Relaxed crystal structures

MnFeCoP (F-43m), relaxed in r2SCAN:
{"group": "F-43m", "cell": {"a": 5.538}, "sites": [["P", "4a", 0, 0, 0], ["Mn", "4b", 0.5, 0.5, 0.5], ["Fe", "4c", 0.25, 0.25, 0.25], ["Co", "4d", 0.75, 0.75, 0.75]]}
